Relaxed point defects in Cd3Se2S5Mg4 (I-4m2)

Each is one defect in a periodic cell, named by the atoms that it adds and removes. Nearby atoms may have rearranged, and its site needn't be the most stable one. Unless it was free, the lattice is the bulk crystal's, which may come from another functional.

One interstitial Mg atom (Cd27Mg37S45Se18, charge +2), loosely relaxed in r2SCAN:
127
Lattice="12.3974 0 0 0 12.3974 0 6.1987 6.1987 20.2638" pbc="T T T"
Cd 4.132 0.03 0.007
Cd 4.133 4.133 -0.001
Cd 8.072 8.074 -0.001
Cd 4.128 8.236 0.008
Mg 10.326 10.33 -0.002
Se 8.292 10.33 1.542
Se 12.36 10.332 1.541
Se 4.132 2.074 1.64
Se 4.134 6.191 1.641
Se 4.128 10.332 1.615
Se 8.261 2.115 1.689
Se 12.4 2.117 1.688
Se 8.261 6.145 1.69
Se 12.402 6.148 1.689
Cd 2.094 2.089 3.309
Cd 6.169 2.088 3.309
Cd 10.331 2.08 3.325
Cd 2.097 6.176 3.31
Cd 6.17 6.175 3.312
Cd 10.332 6.188 3.325
Cd 2.134 10.333 3.328
Cd 6.121 10.331 3.33
Cd 10.325 10.333 3.378
S 2.071 4.132 4.8
S 6.193 4.131 4.801
S 10.331 4.134 4.799
S 2.057 8.267 4.759
S 6.205 8.266 4.761
S 10.33 8.26 4.785
S 2.056 12.397 4.76
S 6.205 12.396 4.761
S 10.329 12.405 4.784
Mg 4.132 4.132 6.143
Mg 8.262 4.133 6.138
Mg 12.4 4.133 6.137
Mg 4.13 8.262 6.12
Mg 8.258 8.266 6.136
Mg 12.403 8.266 6.135
Mg 4.13 12.401 6.12
Mg 8.257 12.399 6.136
Mg 12.401 12.399 6.136
S 4.132 6.207 7.448
S 4.132 10.331 7.432
S 8.264 10.332 7.447
S 12.398 10.332 7.447
S 4.132 14.456 7.449
S 8.264 6.204 7.451
S 12.398 6.203 7.451
S 8.265 14.461 7.452
S 12.398 14.461 7.451
Mg 6.197 6.202 8.799
Mg 10.332 6.201 8.8
Mg 14.465 6.203 8.799
Mg 6.194 10.331 8.794
Mg 10.332 10.331 8.8
Mg 14.468 10.331 8.794
Mg 6.197 14.46 8.799
Mg 10.332 14.462 8.801
Mg 14.465 14.46 8.8
S 6.196 4.133 10.127
S 10.332 4.133 10.13
S 14.465 4.133 10.128
S 6.195 8.268 10.131
S 10.332 8.267 10.134
S 14.467 8.268 10.132
S 6.194 12.394 10.131
S 10.332 12.395 10.133
S 14.467 12.393 10.132
Mg 4.132 4.133 11.461
Mg 8.264 4.132 11.46
Mg 12.399 4.132 11.461
Mg 4.132 8.268 11.469
Mg 8.262 8.265 11.462
Mg 12.4 8.266 11.464
Mg 4.132 12.392 11.469
Mg 8.262 12.394 11.462
Mg 12.4 12.395 11.463
S 4.133 6.198 12.817
S 8.262 6.198 12.81
S 12.401 6.198 12.812
S 4.132 10.33 12.83
S 8.257 10.33 12.812
S 12.405 10.331 12.814
S 4.133 14.463 12.814
S 8.261 14.462 12.808
S 12.401 14.463 12.81
Mg 6.2 6.204 14.126
Mg 10.331 6.201 14.125
Mg 14.463 6.204 14.127
Mg 6.202 10.33 14.141
Mg 10.33 10.33 14.118
Mg 14.46 10.33 14.143
Mg 6.2 14.456 14.124
Mg 10.331 14.46 14.123
Mg 14.463 14.457 14.125
S 6.197 8.256 15.501
S 10.331 8.269 15.462
S 14.465 8.257 15.502
S 6.197 12.404 15.501
S 10.33 12.392 15.46
S 14.464 12.405 15.501
S 6.207 16.528 15.476
S 10.333 16.529 15.463
S 14.458 16.529 15.477
Cd 16.53 8.337 16.934
Cd 16.529 12.321 16.932
Cd 8.279 16.53 16.938
Cd 12.387 16.529 16.938
Cd 16.532 16.526 16.879
Cd 8.288 8.293 16.952
Cd 12.375 8.294 16.953
Cd 8.287 12.366 16.951
Cd 12.373 12.368 16.952
Se 8.317 6.202 18.573
Se 12.343 6.202 18.572
Se 8.271 10.33 18.622
Se 12.391 10.331 18.622
Se 16.53 10.33 18.649
Se 8.313 14.459 18.572
Se 12.341 14.459 18.573
Se 16.528 6.163 18.716
Se 16.525 14.494 18.717
Cd 6.383 6.386 20.26
Cd 14.275 6.386 20.261
Cd 6.228 10.331 20.257
Cd 14.435 10.328 20.257
Cd 6.381 14.276 20.261

One interstitial Cd atom (Cd28Mg36S45Se18, charge +2), relaxed in r2SCAN:
127
Lattice="12.3974 0 0 0 12.3974 0 6.1987 6.1987 20.2638" pbc="T T T"
Cd 4.134 0.027 0.01
Cd 0.18 0.155 0.01
Cd 8.089 0.157 0.008
Cd 4.133 4.134 0.001
Cd 4.133 8.238 0.007
Cd 10.33 10.306 0.01
Se 4.134 2.074 1.64
Se 4.133 6.194 1.64
Se 4.13 10.329 1.622
Se 8.218 10.312 1.615
Se 12.442 10.311 1.615
Se 8.265 2.101 1.688
Se 12.399 2.1 1.689
Se 8.264 6.136 1.688
Se 12.399 6.137 1.686
Cd 2.095 2.087 3.307
Cd 6.173 2.087 3.306
Cd 10.331 2.084 3.327
Cd 2.094 6.169 3.306
Cd 6.171 6.17 3.307
Cd 10.333 6.19 3.324
Cd 2.193 10.326 3.397
Cd 6.068 10.326 3.395
Cd 10.33 10.331 3.388
S 2.071 4.128 4.801
S 6.194 4.128 4.8
S 10.331 4.135 4.8
S 2.063 8.242 4.784
S 6.201 8.243 4.784
S 10.33 8.254 4.791
S 2.063 12.411 4.783
S 6.201 12.411 4.783
S 10.331 12.408 4.787
Mg 4.133 4.128 6.144
Mg 8.262 4.132 6.137
Mg 12.4 4.132 6.137
Mg 4.132 8.246 6.145
Mg 8.262 8.261 6.145
Mg 12.399 8.26 6.145
Mg 4.132 12.407 6.144
Mg 8.264 12.4 6.142
Mg 12.397 12.4 6.142
S 4.132 10.327 7.439
S 12.397 10.33 7.449
S 4.132 6.191 7.464
S 8.264 6.198 7.457
S 12.398 6.197 7.457
S 8.265 10.331 7.45
S 4.132 14.461 7.464
S 8.265 14.463 7.456
S 12.398 14.463 7.456
Mg 6.2 6.193 8.807
Mg 10.331 6.193 8.804
Mg 14.462 6.193 8.807
Mg 6.196 10.329 8.797
Mg 10.331 10.33 8.803
Mg 14.465 10.329 8.797
Mg 6.2 14.46 8.806
Mg 10.331 14.465 8.803
Mg 14.462 14.46 8.807
S 6.198 4.128 10.138
S 10.331 4.13 10.139
S 14.462 4.128 10.138
S 6.196 8.264 10.131
S 10.331 8.262 10.13
S 14.466 8.264 10.131
S 6.196 12.39 10.134
S 10.331 12.397 10.132
S 14.465 12.39 10.134
Mg 4.131 4.124 11.467
Mg 8.264 4.128 11.469
Mg 12.397 4.128 11.469
Mg 4.132 8.261 11.466
Mg 8.264 8.261 11.459
Mg 12.398 8.261 11.46
Mg 4.132 12.386 11.468
Mg 8.264 12.392 11.462
Mg 12.397 12.393 11.463
S 4.131 6.193 12.816
S 8.263 6.197 12.811
S 12.398 6.197 12.811
S 4.132 10.322 12.827
S 8.264 10.325 12.807
S 12.397 10.325 12.807
S 4.132 14.454 12.817
S 8.262 14.456 12.812
S 12.398 14.457 12.813
Mg 6.199 6.193 14.124
Mg 10.33 6.204 14.127
Mg 14.461 6.193 14.125
Mg 6.21 10.319 14.127
Mg 10.331 10.325 14.123
Mg 14.452 10.319 14.128
Mg 6.199 14.45 14.125
Mg 10.33 14.456 14.127
Mg 14.462 14.45 14.126
S 6.212 8.251 15.49
S 10.331 8.267 15.471
S 14.45 8.251 15.49
S 6.212 12.389 15.487
S 10.332 12.388 15.463
S 14.45 12.389 15.488
S 6.206 16.52 15.476
S 10.331 16.528 15.461
S 14.456 16.52 15.477
Cd 16.53 8.37 16.887
Cd 16.529 12.245 16.883
Cd 8.278 16.531 16.934
Cd 12.384 16.53 16.934
Cd 16.53 16.513 16.886
Cd 8.288 8.288 16.964
Cd 12.374 8.288 16.964
Cd 8.29 12.368 16.956
Cd 12.372 12.369 16.958
Se 8.314 6.195 18.581
Se 12.351 6.194 18.581
Se 8.272 10.331 18.625
Se 12.39 10.331 18.625
Se 8.317 14.462 18.573
Se 12.348 14.462 18.574
Se 16.533 6.219 18.663
Se 16.53 10.311 18.656
Se 16.53 14.401 18.654
Cd 6.231 10.314 20.261
Cd 14.43 10.315 20.26
Cd 6.382 14.265 20.257
Cd 14.281 14.265 20.26

S in place of one Mg atom (Cd27Mg35S46Se18, charge +2), loosely relaxed in r2SCAN:
126
Lattice="12.3974 0 0 0 12.3974 0 6.1987 6.1987 20.2638" pbc="T T T"
Cd 4.14 4.111 0.009
Cd 8.259 4.113 0.012
Cd 4.143 8.271 0.004
Cd 8.259 8.273 0.005
Se 12.377 2.044 1.536
Se 12.376 10.318 1.521
Se 4.144 6.193 1.637
Se 8.257 6.194 1.636
Se 12.402 6.185 1.64
Se 4.142 2.022 1.682
Se 8.253 2.028 1.685
Se 4.144 10.36 1.675
Se 8.241 10.358 1.673
Cd 2.002 2.329 3.103
Cd 2.002 10.057 3.093
Cd 10.367 10.112 3.136
Cd 10.376 2.257 3.162
Cd 2.085 6.184 3.244
Cd 10.319 6.181 3.238
Cd 6.197 2.092 3.325
Cd 6.202 6.197 3.271
Cd 6.195 10.308 3.325
S 2.068 4.147 4.797
S 6.201 4.149 4.794
S 10.332 4.145 4.793
S 2.072 8.233 4.785
S 6.2 8.248 4.791
S 10.325 8.231 4.779
S 1.629 12.357 4.778
S 6.212 12.398 4.809
S 10.641 12.359 4.758
S 12.374 12.359 5.99
Mg 4.149 4.155 6.125
Mg 8.257 4.153 6.127
Mg 12.395 4.217 6.112
Mg 4.149 8.238 6.121
Mg 8.255 8.239 6.122
Mg 12.393 8.168 6.075
Mg 4.209 12.4 6.227
Mg 8.258 12.399 6.195
S 12.393 10.207 7.443
S 4.12 10.322 7.433
S 8.281 10.324 7.432
S 4.117 14.474 7.441
S 8.286 14.47 7.439
S 4.129 6.199 7.468
S 8.271 6.199 7.468
S 12.398 6.211 7.497
S 12.398 14.634 7.51
Mg 6.201 6.199 8.817
Mg 10.323 6.204 8.834
Mg 14.474 6.205 8.833
Mg 6.204 10.327 8.805
Mg 10.299 10.333 8.837
Mg 14.491 10.338 8.83
Mg 6.206 14.473 8.805
Mg 10.317 14.491 8.843
Mg 14.479 14.489 8.841
S 6.201 4.129 10.135
S 6.2 8.274 10.131
S 10.336 8.277 10.147
S 14.461 8.281 10.142
S 6.199 12.399 10.112
S 10.336 12.405 10.124
S 14.461 12.405 10.124
S 10.328 4.146 10.163
S 14.47 4.146 10.16
Mg 4.145 4.135 11.504
Mg 8.257 4.136 11.506
Mg 12.4 4.14 11.505
Mg 4.139 8.276 11.495
Mg 8.26 8.276 11.497
Mg 12.399 8.275 11.504
Mg 4.136 12.402 11.485
Mg 8.263 12.402 11.485
Mg 12.398 12.405 11.491
S 4.137 6.208 12.823
S 8.265 6.208 12.826
S 12.399 6.208 12.825
S 4.134 10.343 12.823
S 8.266 10.343 12.824
S 12.399 10.344 12.821
S 4.135 14.46 12.825
S 8.266 14.459 12.826
S 12.398 14.465 12.82
Mg 6.2 6.205 14.166
Mg 10.334 6.204 14.163
Mg 14.465 6.203 14.162
Mg 6.2 10.343 14.166
Mg 10.336 10.341 14.164
Mg 14.462 10.339 14.164
Mg 6.2 14.454 14.168
Mg 10.337 14.46 14.165
Mg 14.461 14.461 14.164
S 6.198 8.273 15.492
S 10.34 8.272 15.491
S 14.456 8.27 15.49
S 6.2 12.397 15.516
S 10.346 12.399 15.506
S 14.448 12.399 15.502
S 6.197 16.528 15.488
S 10.34 16.53 15.488
S 14.455 16.531 15.488
Cd 8.271 8.283 16.959
Cd 12.399 8.267 16.985
Cd 16.524 8.275 16.96
Cd 8.281 12.393 16.982
Cd 12.398 12.394 17.014
Cd 16.514 12.391 16.976
Cd 8.269 16.509 16.955
Cd 12.397 16.53 16.983
Cd 16.523 16.512 16.958
Se 8.291 6.196 18.585
Se 12.396 6.199 18.639
Se 16.496 6.195 18.591
Se 8.288 10.325 18.633
Se 16.498 10.325 18.624
Se 8.292 14.464 18.626
Se 12.399 14.476 18.646
Se 16.499 14.46 18.618
Se 12.398 10.315 18.653
Cd 6.2 6.185 20.123
Cd 10.319 6.193 20.231
Cd 14.466 6.197 20.24
Cd 6.189 10.372 20.185
Cd 6.192 14.386 20.175

S in place of one Mg atom (Cd27Mg35S46Se18, charge -2), loosely relaxed in r2SCAN:
126
Lattice="12.3974 0 0 0 12.3974 0 6.1987 6.1987 20.2638" pbc="T T T"
Cd 4.135 0.025 0.022
Cd 12.397 4.122 0.005
Cd 4.129 4.162 -0.002
Cd 4.129 8.293 0.012
Cd 12.387 8.298 0.016
Cd 8.257 12.395 0.009
Cd 12.39 12.4 0.045
Se 4.131 2.106 1.617
Se 8.296 2.073 1.61
Se 12.429 2.084 1.636
Se 4.083 6.223 1.63
Se 8.214 6.174 1.585
Se 12.372 6.204 1.605
Se 4.074 10.35 1.628
Se 8.23 10.31 1.596
Se 12.369 10.332 1.652
Cd 6.217 2.07 3.24
Cd 10.285 6.131 3.235
Cd 6.162 10.363 3.248
Cd 10.367 1.987 3.314
Cd 6.164 6.209 3.259
Cd 2.009 6.259 3.304
Cd 10.275 10.345 3.317
Cd 2.088 2.018 3.352
Cd 2.021 10.476 3.363
S 6.188 4.14 4.744
S 10.318 4.108 4.743
S 2.06 4.177 4.742
S 10.242 8.184 4.689
S 6.138 8.279 4.733
S 6.191 12.42 4.737
S 10.237 12.372 4.72
S 2.001 8.327 4.77
S 2.079 12.45 4.824
Mg 8.264 4.113 6.08
Mg 12.389 4.105 6.132
Mg 4.111 4.158 6.08
Mg 4.07 8.31 6.086
Mg 8.219 8.268 6.063
Mg 12.287 8.407 6.101
Mg 8.266 12.381 6.069
Mg 4.115 12.453 6.054
S 11.78 10.824 6.69
S 4.11 6.237 7.422
S 8.226 6.194 7.412
S 12.355 6.218 7.39
S 8.186 10.308 7.427
S 4.228 10.373 7.428
S 4.158 14.509 7.441
S 8.259 14.459 7.438
S 12.422 14.542 7.466
S 12.754 9.657 8.214
Mg 10.345 10.357 8.646
Mg 10.312 6.205 8.748
Mg 14.417 6.257 8.749
Mg 10.402 14.457 8.704
Mg 14.43 14.518 8.721
Mg 6.175 6.216 8.76
Mg 6.224 10.341 8.811
Mg 6.21 14.48 8.767
Mg 14.828 10.384 9.032
S 10.3 4.141 10.112
S 6.192 4.155 10.125
S 14.485 4.188 10.124
S 10.233 8.259 10.117
S 10.339 12.391 10.101
S 6.191 8.261 10.153
S 6.218 12.422 10.153
S 14.561 12.502 10.202
S 14.6 8.205 10.281
Mg 12.373 8.318 11.342
Mg 8.263 4.147 11.449
Mg 12.389 4.159 11.401
Mg 8.306 12.408 11.446
Mg 12.413 12.409 11.395
Mg 4.131 4.165 11.458
Mg 8.245 8.256 11.485
Mg 4.196 12.471 11.533
Mg 4.219 8.228 11.59
S 8.25 6.191 12.839
S 12.382 6.237 12.761
S 8.263 10.344 12.817
S 12.401 10.349 12.771
S 4.163 10.363 12.839
S 8.271 14.477 12.808
S 12.399 14.487 12.775
S 4.167 6.167 12.899
S 4.161 14.527 12.863
Mg 10.343 6.211 14.122
Mg 14.431 6.215 14.119
Mg 10.345 10.343 14.119
Mg 14.456 10.343 14.118
Mg 10.346 14.485 14.123
Mg 14.45 14.49 14.128
Mg 6.224 6.186 14.213
Mg 6.222 10.351 14.174
Mg 6.23 14.493 14.174
S 6.205 8.28 15.499
S 10.328 8.277 15.463
S 14.457 8.28 15.464
S 6.206 12.419 15.492
S 10.331 12.413 15.456
S 14.464 12.414 15.456
S 6.22 16.528 15.538
S 10.337 16.546 15.471
S 14.448 16.55 15.475
Cd 8.279 8.272 16.993
Cd 12.389 8.269 16.968
Cd 16.517 8.263 16.981
Cd 8.279 12.416 16.982
Cd 12.396 12.407 16.955
Cd 16.522 12.409 16.976
Cd 8.301 16.547 17.016
Cd 12.393 16.542 16.986
Cd 16.511 16.543 16.988
Se 8.259 6.218 18.635
Se 12.391 6.213 18.611
Se 16.532 6.208 18.623
Se 8.263 10.349 18.607
Se 12.381 10.344 18.587
Se 16.531 10.339 18.601
Se 8.26 14.469 18.625
Se 12.377 14.462 18.597
Se 16.521 14.469 18.611
Cd 14.449 10.303 20.231
Cd 14.445 14.453 20.247

S in place of one Mg atom (Cd27Mg35S46Se18, charge -1, atomic moments summing to 0.6 μB), loosely relaxed in r2SCAN:
126
Lattice="12.3974 0 0 0 12.3974 0 6.1987 6.1987 20.2638" pbc="T T T"
Cd 4.132 0.028 0.024
Cd 8.261 0.006 0.006
Cd 0.009 4.124 0.004
Cd 4.124 4.132 0.009
Cd 4.126 8.286 0.003
Cd 12.396 8.284 0.008
Cd 12.392 12.401 0.03
Se 8.282 2.076 1.629
Se 12.448 2.077 1.642
Se 4.118 6.212 1.623
Se 8.243 6.192 1.606
Se 12.389 6.203 1.62
Se 4.103 10.343 1.625
Se 8.236 10.317 1.604
Se 12.404 10.329 1.646
Se 4.103 2.088 1.655
Cd 10.31 6.148 3.242
Cd 6.2 2.074 3.253
Cd 10.379 2.078 3.267
Cd 2.053 6.203 3.275
Cd 6.185 6.199 3.26
Cd 10.308 10.334 3.253
Cd 6.174 10.359 3.255
Cd 2.065 10.459 3.336
Cd 2.067 1.98 3.395
S 10.282 8.219 4.725
S 2.063 8.293 4.741
S 6.174 8.272 4.738
S 10.196 12.406 4.676
S 6.2 4.14 4.762
S 10.335 4.132 4.772
S 2.068 4.154 4.766
S 6.179 12.415 4.751
S 2.032 12.391 4.869
Mg 12.383 8.25 6.02
Mg 4.126 4.142 6.094
Mg 8.269 4.118 6.095
Mg 12.407 4.082 6.147
Mg 4.115 8.279 6.084
Mg 8.231 8.256 6.079
Mg 4.101 12.437 6.065
Mg 8.233 12.401 6.094
S 11.528 10.924 6.405
S 4.132 6.221 7.437
S 8.25 6.197 7.434
S 12.389 6.209 7.426
S 4.212 10.348 7.425
S 8.195 10.312 7.434
S 4.151 14.49 7.452
S 8.262 14.464 7.454
S 12.404 14.495 7.464
S 12.619 9.9 7.909
Mg 10.29 10.389 8.716
Mg 10.393 14.485 8.732
Mg 14.422 14.502 8.725
Mg 6.193 6.209 8.78
Mg 10.327 6.212 8.77
Mg 14.455 6.222 8.768
Mg 6.21 10.337 8.819
Mg 6.204 14.477 8.782
Mg 14.765 10.381 8.961
S 6.2 4.149 10.134
S 10.316 4.156 10.128
S 14.484 4.167 10.13
S 10.288 8.286 10.113
S 10.337 12.412 10.113
S 6.193 8.263 10.153
S 14.518 8.256 10.19
S 6.21 12.415 10.151
S 14.522 12.465 10.174
Mg 12.399 4.151 11.429
Mg 12.376 8.295 11.429
Mg 12.406 12.413 11.434
Mg 8.269 4.149 11.464
Mg 4.135 4.154 11.467
Mg 4.166 8.247 11.534
Mg 8.262 8.269 11.479
Mg 8.29 12.417 11.463
Mg 4.17 12.454 11.517
S 8.262 6.206 12.827
S 12.393 6.223 12.787
S 8.267 10.347 12.811
S 4.146 10.353 12.819
S 12.401 10.351 12.795
S 4.149 14.508 12.849
S 8.272 14.481 12.815
S 12.402 14.484 12.793
S 4.146 6.19 12.857
Mg 10.34 6.212 14.143
Mg 14.447 6.211 14.147
Mg 10.338 10.345 14.141
Mg 14.463 10.346 14.143
Mg 10.344 14.485 14.143
Mg 6.213 6.203 14.183
Mg 6.211 10.347 14.162
Mg 6.22 14.489 14.172
Mg 14.456 14.485 14.151
S 6.203 8.281 15.491
S 10.333 8.279 15.474
S 14.462 8.28 15.477
S 6.204 12.413 15.486
S 10.334 12.413 15.469
S 14.465 12.412 15.476
S 6.211 16.542 15.514
S 10.335 16.547 15.481
S 14.453 16.548 15.489
Cd 8.274 8.27 16.992
Cd 12.396 8.274 16.98
Cd 16.527 8.271 16.988
Cd 8.275 12.412 16.983
Cd 12.396 12.406 16.976
Cd 16.53 12.407 16.985
Cd 12.391 16.55 16.996
Cd 16.522 16.545 16.991
Cd 8.283 16.55 17.007
Se 8.262 6.216 18.635
Se 12.39 6.218 18.624
Se 16.532 6.21 18.627
Se 8.267 10.345 18.611
Se 12.383 10.342 18.61
Se 16.535 10.34 18.617
Se 8.261 14.472 18.619
Se 12.382 14.47 18.607
Se 16.531 14.472 18.616
Cd 14.454 10.319 20.245
Cd 14.452 14.459 20.242

S in place of one Cd atom (Cd26Mg36S46Se18, charge +1, atomic moments summing to 0.6 μB), relaxed in r2SCAN:
126
Lattice="12.3974 0 0 0 12.3974 0 6.1987 6.1987 20.2638" pbc="T T T"
S 12.44 12.399 0.545
Se 4.123 2.03 1.602
Se 8.248 2.052 1.6
Se 4.141 6.185 1.632
Se 8.254 6.208 1.631
Se 12.396 6.2 1.602
Se 4.142 10.342 1.602
Se 8.267 10.363 1.602
Se 12.383 1.948 1.744
Se 12.405 10.451 1.742
Cd 10.313 6.199 3.25
Cd 6.186 2.054 3.255
Cd 2.081 6.198 3.252
Cd 6.197 6.199 3.283
Cd 6.205 10.344 3.257
Cd 2.199 2.043 3.352
Cd 10.167 2.044 3.351
Cd 2.22 10.352 3.35
Cd 10.189 10.356 3.353
S 2.055 4.138 4.755
S 6.194 4.119 4.753
S 10.335 4.139 4.752
S 2.062 8.258 4.754
S 6.201 8.278 4.753
S 10.341 8.259 4.753
S 2.077 12.394 4.825
S 6.198 12.398 4.769
S 10.318 12.4 4.826
Mg 4.135 4.137 6.104
Mg 8.255 4.137 6.103
Mg 12.393 4.131 6.113
Mg 4.141 8.26 6.104
Mg 8.26 8.26 6.104
Mg 12.4 8.266 6.113
Mg 4.16 12.396 6.15
Mg 8.234 12.398 6.15
Mg 12.397 12.397 6.154
S 4.13 6.199 7.436
S 8.266 6.199 7.435
S 12.397 6.199 7.435
S 4.136 10.317 7.447
S 8.264 10.317 7.447
S 12.398 10.321 7.449
S 4.133 14.476 7.447
S 8.262 14.478 7.446
S 12.396 14.473 7.449
Mg 6.198 6.199 8.791
Mg 10.331 6.199 8.793
Mg 14.463 6.199 8.794
Mg 6.2 10.319 8.801
Mg 10.329 10.324 8.798
Mg 14.467 10.325 8.799
Mg 6.198 14.475 8.8
Mg 10.327 14.469 8.798
Mg 14.465 14.47 8.798
S 6.198 4.139 10.133
S 10.331 4.135 10.129
S 14.462 4.136 10.13
S 6.198 8.258 10.134
S 10.332 8.261 10.13
S 14.462 8.262 10.131
S 6.199 12.397 10.118
S 10.334 12.397 10.119
S 14.461 12.398 10.12
Mg 4.13 4.135 11.474
Mg 8.266 4.131 11.474
Mg 12.396 4.13 11.475
Mg 4.13 8.266 11.475
Mg 8.266 8.263 11.475
Mg 12.396 8.267 11.476
Mg 4.131 12.399 11.46
Mg 8.267 12.395 11.461
Mg 12.397 12.397 11.468
S 4.128 6.2 12.813
S 8.27 6.197 12.812
S 12.396 6.198 12.811
S 4.13 10.34 12.808
S 8.265 10.336 12.808
S 12.396 10.337 12.816
S 4.132 14.459 12.807
S 8.267 14.456 12.808
S 12.399 14.459 12.815
Mg 6.199 6.199 14.136
Mg 10.334 6.193 14.147
Mg 14.46 6.204 14.146
Mg 6.197 10.346 14.141
Mg 14.465 10.345 14.15
Mg 6.199 14.451 14.141
Mg 10.33 14.451 14.149
Mg 10.328 10.333 14.151
Mg 14.467 14.463 14.151
S 6.196 8.275 15.457
S 10.33 8.26 15.481
S 14.456 8.273 15.479
S 6.197 12.398 15.505
S 10.323 12.392 15.5
S 14.468 12.404 15.5
S 6.201 16.521 15.457
S 10.34 16.521 15.479
S 14.465 16.535 15.482
Cd 8.253 8.226 16.947
Cd 16.532 8.264 16.944
Cd 8.263 16.529 16.942
Cd 16.542 16.578 16.948
Cd 12.393 8.256 16.972
Cd 8.261 12.38 16.993
Cd 12.395 12.397 16.979
Cd 16.53 12.418 16.993
Cd 12.402 16.538 16.972
Se 8.176 6.178 18.593
Se 12.402 6.199 18.622
Se 16.629 6.222 18.599
Se 8.274 10.29 18.621
Se 12.385 10.326 18.615
Se 16.496 10.325 18.619
Se 8.297 14.471 18.621
Se 12.406 14.467 18.615
Se 16.516 14.509 18.619
Cd 10.263 6.185 20.17
Cd 14.541 6.207 20.172
Cd 6.185 10.341 20.169
Cd 6.206 14.454 20.167
Cd 10.337 10.323 20.258
Cd 14.431 10.348 20.257
Cd 10.362 14.443 20.261
Cd 14.455 14.466 20.258

Se in place of one Mg atom (Cd27Mg35S45Se19, charge +2), loosely relaxed in r2SCAN:
126
Lattice="12.3974 0 0 0 12.3974 0 6.1987 6.1987 20.2638" pbc="T T T"
Cd 4.13 4.129 0.007
Cd 8.255 4.128 0.004
Cd 4.134 8.268 0.006
Cd 8.259 8.272 0.008
Se 12.405 2.062 1.571
Se 4.127 6.199 1.648
Se 8.25 6.199 1.646
Se 12.406 10.335 1.572
Se 4.149 2.045 1.663
Se 8.251 2.041 1.664
Se 12.385 6.198 1.655
Se 4.15 10.351 1.664
Se 8.252 10.358 1.667
Cd 10.366 2.259 3.146
Cd 10.367 10.138 3.147
Cd 2.044 2.223 3.171
Cd 2.044 10.173 3.172
Cd 6.198 2.09 3.305
Cd 2.067 6.198 3.256
Cd 6.188 6.199 3.273
Cd 10.306 6.199 3.257
Cd 6.198 10.309 3.308
S 1.943 12.397 4.725
S 2.061 4.142 4.795
S 6.188 4.144 4.79
S 10.317 4.144 4.798
S 2.06 8.254 4.796
S 6.188 8.253 4.791
S 10.317 8.253 4.799
S 6.203 12.399 4.789
S 10.514 12.398 4.761
Mg 4.137 4.151 6.124
Mg 8.237 4.153 6.124
Mg 12.389 4.222 6.072
Mg 4.136 8.246 6.124
Mg 8.236 8.245 6.124
Mg 12.389 8.176 6.074
Se 12.393 12.398 6.105
Mg 4.162 12.398 6.158
Mg 8.224 12.398 6.175
S 4.117 10.334 7.437
S 8.262 10.33 7.439
S 4.117 14.462 7.438
S 8.262 14.465 7.438
S 4.121 6.199 7.467
S 8.256 6.199 7.467
S 12.387 6.198 7.491
S 12.381 10.253 7.494
S 12.381 14.542 7.493
Mg 6.188 6.199 8.819
Mg 10.305 6.198 8.825
Mg 14.469 6.199 8.824
Mg 6.188 10.331 8.811
Mg 6.188 14.464 8.811
Mg 10.245 10.329 8.871
Mg 14.529 10.33 8.868
Mg 10.245 14.466 8.871
Mg 14.528 14.466 8.867
S 6.189 4.125 10.135
S 10.326 4.133 10.148
S 14.447 4.132 10.147
S 6.189 8.272 10.135
S 10.327 8.264 10.148
S 14.447 8.266 10.148
S 6.188 12.397 10.13
S 14.452 12.398 10.149
S 10.323 12.398 10.15
Mg 4.131 4.132 11.502
Mg 8.246 4.133 11.503
Mg 12.387 4.132 11.514
Mg 4.131 8.267 11.503
Mg 8.247 8.266 11.503
Mg 12.387 8.266 11.516
Mg 4.136 12.398 11.512
Mg 8.242 12.398 11.511
Mg 12.388 12.398 11.522
S 4.122 6.199 12.825
S 8.257 6.199 12.826
S 12.389 6.198 12.83
S 4.124 10.332 12.831
S 8.258 10.332 12.83
S 12.389 10.333 12.834
S 4.124 14.464 12.831
S 8.258 14.463 12.83
S 12.388 14.463 12.834
Mg 6.19 6.198 14.17
Mg 10.323 6.198 14.174
Mg 14.456 6.198 14.175
Mg 6.192 10.335 14.178
Mg 10.324 10.333 14.18
Mg 14.455 10.334 14.18
Mg 6.191 14.46 14.177
Mg 10.323 14.461 14.18
Mg 14.455 14.46 14.179
S 6.193 8.265 15.498
S 10.33 8.264 15.5
S 14.45 8.265 15.5
S 6.191 12.398 15.513
S 10.334 12.397 15.509
S 14.447 12.398 15.51
S 6.192 16.528 15.498
S 10.328 16.529 15.501
S 14.45 16.528 15.5
Cd 8.262 8.274 16.978
Cd 12.39 8.267 16.994
Cd 16.52 8.277 16.974
Cd 8.267 12.396 16.989
Cd 12.39 12.398 17.015
Cd 16.514 12.396 16.992
Cd 8.259 16.517 16.978
Cd 12.388 16.527 16.994
Cd 16.519 16.513 16.975
Se 8.284 6.197 18.609
Se 12.397 6.199 18.64
Se 16.512 6.197 18.603
Se 8.277 10.33 18.632
Se 16.508 10.328 18.634
Se 8.28 14.462 18.633
Se 16.511 14.463 18.636
Se 12.39 10.322 18.651
Se 12.396 14.473 18.652
Cd 6.196 6.199 20.168
Cd 10.328 6.197 20.244
Cd 14.472 6.198 20.235
Cd 6.195 10.374 20.212
Cd 6.199 14.42 20.214
